Relaxed surfaces of Cs3KSe4 (Immm)

Miller indices refer to the conventional cell with roughly a = 5.4 Å, b = 6.6 Å, c = 19.8 Å. A slab's termination, or an adsorbate's site, needn't be the most stable one. Unless it was free, the lattice is the bulk crystal's, which may come from another functional.

A (112) slab (9 Cs, 3 K and 12 Se atoms), relaxed in r2SCAN+rVV10:
24
Lattice="8.3012 0 0 -0.8336 10.6573 0 0 0 27.1963" pbc="T T F"
Se 6.019 1.603 8.352
K 0.367 9.287 9.311
Cs 2.659 2.948 9.368
Se 1.683 6.441 9.942
Se 7.688 1.099 10.01
Cs 4.173 9.364 10.065
Cs 6.861 4.501 10.171
Se 3.603 5.9 11.264
Se 2.339 0.176 11.914
Se 3.313 10.309 13.411
Cs 7.499 1.291 13.515
Cs 0.834 7.555 13.598
K 4.984 7.555 13.598
Cs 3.303 3.161 13.682
Se 6.656 4.801 13.785
Se 0.162 4.277 15.282
Se 6.366 9.21 15.933
Cs 3.107 10.608 17.025
Cs 5.796 5.745 17.131
Se 3.114 3.353 17.186
Se -0.015 8.669 17.254
Cs 8.143 1.504 17.829
K 1.3 5.823 17.885
Se 4.783 2.849 18.844

A (101) slab (18 Cs, 6 K and 24 Se atoms), relaxed in r2SCAN+rVV10:
48
Lattice="10.6898 0 0 3.8704 12.2686 0 0 0 31.5919" pbc="T T F"
Cs 10.264 0.105 8.377
Cs 4.778 1.977 9.25
Cs 6.537 7.897 9.17
Se 11.213 12.063 10.15
Se 8.109 2.077 10.163
K 11.033 3.553 10.305
Se 9.118 5.993 10.302
Se 9.747 8.298 10.305
K 12.75 9.151 10.34
Se 1.854 0.672 10.987
Se 4.986 10.649 11.007
Se 3.213 4.459 11.287
Se 3.902 6.75 11.323
Cs 8.448 10.847 12.323
Cs 6.629 4.642 12.41
Cs 9.366 0.396 13.205
Cs 11.273 6.576 13.253
Cs 3.365 2.297 14.186
Cs 5.324 8.459 14.16
Se 6.111 0.169 15.227
Se 6.836 2.444 15.275
Se 8.053 6.348 15.315
Se 8.768 8.627 15.275
K 9.726 3.677 15.796
K 11.661 9.811 15.796
Se 0.708 1.005 16.277
Se 1.925 4.909 16.317
Se 3.864 10.995 16.317
Se 2.65 7.184 16.365
Cs 5.396 5.056 17.406
Cs 7.308 11.163 17.432
Cs 8.178 0.777 18.339
Cs 10.085 6.957 18.387
Cs 2.133 2.711 19.182
Cs 4.183 8.774 19.268
Se 4.859 0.604 20.269
Se 5.549 2.894 20.305
Se 6.908 6.681 20.605
Se 7.646 8.973 20.585
Se 10.334 1.36 21.29
K 8.418 3.8 21.286
K 10.572 10.471 21.252
Se 13.575 11.324 21.287
Se 11.342 5.276 21.429
Se 12.109 7.558 21.442
Cs 3.983 5.376 22.342
Cs 6.095 11.725 22.422
Cs 9.187 7.248 23.215

A (001) slab (6 Cs, 2 K and 8 Se atoms), relaxed in r2SCAN+rVV10:
16
Lattice="5.2474 0 0 0 6.4323 0 0 0 34.2635" pbc="T T F"
Cs 2.624 0 8.306
Se 0 2.02 9.728
Se 0 4.412 9.728
K 0 0 12.185
Cs 2.624 3.216 12.203
Se 0 2.021 14.633
Se 0 4.411 14.633
Cs 2.624 0 16.219
Cs 0 3.216 18.044
Se 2.624 1.195 19.63
Se 2.624 5.237 19.63
Cs 0 0 22.06
K 2.624 3.216 22.079
Se 2.624 1.196 24.536
Se 2.624 5.236 24.536
Cs 0 3.216 25.957

A (103) slab (18 Cs, 6 K and 24 Se atoms), relaxed in r2SCAN+rVV10:
48
Lattice="12.8646 0 0 -3.2161 12.6095 0 0 0 28.6785" pbc="T T F"
K 9.664 2.136 7.762
Cs 3.219 6.388 8.806
Cs 9.653 6.54 8.863
Se 5.344 3.538 9.535
Se 1.083 3.561 9.547
Se 7.736 3.518 9.74
Se 11.558 3.524 9.773
Cs 0.177 0.183 10.513
Cs 6.267 0.165 10.527
Se 2.029 9.135 10.725
Se 4.42 9.206 10.671
Se 8.448 9.255 10.69
Se -2.026 9.181 10.761
Cs 6.439 6.29 11.704
Cs -0.006 6.243 11.775
K 6.415 11.096 12.223
K 0.023 10.884 12.401
Cs 3.24 3.125 12.571
Cs 9.619 3.072 12.803
Se 1.249 0.249 13.934
Se 11.721 0.243 13.894
Se 7.576 0.258 13.936
Se 5.185 0.278 13.966
Cs 3.216 9.334 14.339
Cs 9.648 9.334 14.339
Se 2.072 5.801 14.743
Se 4.463 5.781 14.713
Se 8.399 5.809 14.745
Se 10.792 5.816 14.785
Cs 0.03 2.986 15.876
Cs 6.408 2.933 16.107
K 6.409 7.784 16.278
K 0.018 7.572 16.455
Cs 6.438 12.425 16.904
Cs -0.007 12.378 16.975
Se 8.458 9.487 17.918
Se -2.016 9.413 17.989
Se 2.012 9.462 18.008
Se 4.404 9.533 17.954
Cs 3.382 5.894 18.152
Cs 9.471 5.875 18.165
Se 1.913 2.54 18.939
Se 10.955 2.535 18.905
Se 4.304 2.521 19.143
Se 8.566 2.498 19.132
Cs 9.644 12.128 19.815
Cs 3.213 12.28 19.872
K -0.016 3.922 20.916

A (011) slab (9 Cs, 3 K and 12 Se atoms), relaxed in r2SCAN+rVV10 with the first 11 atoms held:
24
Lattice="5.2474 0 0 2.6237 10.3629 0 0 0 33.5566" pbc="T T F"
Cs 5.247 4.816 13.058
Se 5.247 8.423 13.137
K 2.624 0.998 14.305
Se 2.624 3.937 15.472
Cs 2.624 7.543 15.551
Se 5.247 9.678 16.981
Cs 5.247 1.996 17.362
Se 2.624 4.678 17.743
Cs 5.247 6.812 19.173
Se 2.624 0.056 19.252
K 2.624 2.994 20.419
K 3.316 0.959 9.074
Se 0.848 2.831 9.624
Cs 2.859 5.754 9.811
Se 5.378 8.177 10.681
Se 2.309 2.681 11.568
Cs 2.712 10.257 11.745
Se 2.631 5.917 21.538
Cs 2.62 9.461 21.61
Se 2.617 1.136 22.949
Cs 5.24 3.985 23.804
Se 2.612 6.623 23.819
Cs 5.238 8.69 25.144
Se 2.618 1.817 25.2

A (013) slab (18 Cs, 6 K and 24 Se atoms), relaxed in r2SCAN+rVV10:
48
Lattice="10.4947 0 0 2.6237 13.789 0 0 0 30.1661" pbc="T T F"
Cs 2.612 13.156 8.304
Cs 2.61 8.619 8.892
Cs 7.871 8.798 8.892
Se 5.241 11.15 9.119
Se 10.49 11.156 9.151
Se 2.676 5.399 10.225
Se 7.811 5.496 10.201
K 2.944 2.238 10.388
K 7.671 2.325 10.455
Se 5.054 12.875 10.778
Se 10.631 12.934 10.757
Se 2.581 7.046 11.96
Se 7.919 7.117 11.961
Cs 5.209 9.629 12.39
Cs 10.531 9.69 12.443
Cs 10.488 4.469 12.62
Cs 5.259 4.615 12.774
Cs 7.87 13.078 13.202
Cs 2.596 13.247 13.424
Se 2.713 1.901 13.5
Se 7.754 1.896 13.584
Se 7.819 9.902 14.915
Se 2.673 9.936 14.958
K 2.624 6.751 15.083
K 7.871 6.751 15.083
Se 2.575 3.566 15.209
Se 7.923 3.6 15.252
Se 7.988 11.606 16.582
Cs 2.651 0.256 16.742
Se 2.535 11.602 16.666
Cs 7.872 0.425 16.964
Cs 10.483 8.887 17.392
Cs 5.254 9.033 17.546
Cs 5.211 3.812 17.723
Cs 10.533 3.873 17.776
Se 7.823 6.385 18.205
Se 2.667 6.456 18.206
Se 0.194 0.627 19.388
Se 5.111 0.569 19.409
K 8.071 11.178 19.711
K 2.303 11.264 19.778
Se 2.571 8.103 19.941
Se 7.931 8.006 19.965
Se 5.252 2.346 21.015
Se 10.502 2.352 21.047
Cs 7.872 4.704 21.274
Cs 2.637 4.883 21.274
Cs 2.636 0.346 21.862
